Relaxed point defects in FeNiAl2 (Fm-3m)

Each is one defect in a periodic cell, named by the atoms that it adds and removes. Nearby atoms may have rearranged, and its site needn't be the most stable one. Unless it was free, the lattice is the bulk crystal's, which may come from another functional.

One Fe vacancy (Al40Fe19Ni20, net moment 1.4 μB), relaxed in r2SCAN:
79
Lattice="8.6725 -2.8908 -5.666 8.6725 -2.8908 5.666 -2.8908 -8.6725 5.666" pbc="T T T"
Fe 5.801 -2.89 -2.851
Fe 8.673 -5.767 -2.847
Ni 8.672 -2.891 -2.804
Al 7.23 -7.222 -1.42
Al 10.111 -7.231 -1.417
Al 4.334 -4.327 -1.419
Al 7.226 -4.336 -1.417
Al 10.12 -4.335 -1.417
Al 4.343 -1.45 -1.419
Fe 8.653 -8.695 0.001
Ni 11.563 -8.672 0.002
Ni 5.785 -8.642 -0.004
Fe 5.781 -5.772 -0.001
Ni 8.676 -5.782 0.001
Fe 11.554 -5.782 0.001
Ni 14.424 -5.779 0.004
Fe 2.868 -2.871 -0.001
Ni 5.781 -2.894 -0.001
Fe 8.672 -2.891 0
Al 4.365 -10.142 1.395
Al 7.198 -10.143 1.395
Al 10.122 -10.12 1.418
Al 4.337 -7.223 1.416
Al 7.232 -7.221 1.419
Al 10.109 -7.229 1.419
Al 13.005 -7.225 1.418
Al 15.928 -7.202 1.395
Al 1.445 -4.34 1.416
Al 4.332 -4.329 1.417
Al 7.228 -4.338 1.417
Al 10.117 -4.338 1.417
Al 1.416 -1.421 1.395
Al 4.341 -1.448 1.42
Fe 8.653 -11.564 2.815
Ni 11.568 -11.566 2.836
Ni 2.895 -8.675 2.831
Fe 5.781 -8.687 2.819
Ni 8.67 -8.678 2.83
Fe 11.563 -8.672 2.833
Ni 14.457 -8.667 2.83
Ni -0.003 -5.786 2.835
Fe 2.891 -5.782 2.833
Ni 5.784 -5.777 2.835
Ni 11.558 -5.779 2.836
Ni 2.886 -2.888 2.831
Fe 5.796 -2.891 2.847
Ni 8.672 -2.891 2.804
Fe 8.672 -5.762 2.851
Al 10.111 -13.004 4.246
Al 4.334 -10.119 4.249
Al 7.228 -10.118 4.249
Al 10.12 -10.127 4.247
Al 13.011 -10.114 4.248
Al 1.449 -7.227 4.25
Al 4.343 -7.223 4.249
Al 7.224 -7.232 4.246
Al 10.116 -7.231 4.248
Al 4.332 -4.336 4.25
Al 13.034 -13.037 4.271
Al -1.47 -7.256 4.271
Al 7.251 -4.307 4.271
Al 10.093 -4.308 4.271
Ni 8.673 -11.56 5.665
Fe 11.586 -11.583 5.665
Ni 0.03 -8.675 5.67
Fe 2.9 -8.672 5.667
Ni 5.778 -8.672 5.667
Fe 8.673 -8.682 5.665
Ni 11.563 -8.672 5.664
Fe 5.801 -5.759 5.667
Ni 8.67 -5.812 5.662
Al 10.113 -13.006 7.085
Al 4.337 -10.117 7.083
Al 7.226 -10.116 7.083
Al 10.122 -10.125 7.083
Al 4.345 -7.225 7.085
Al 7.222 -7.234 7.085
Fe 8.658 -11.563 8.513
Fe 5.782 -8.692 8.517
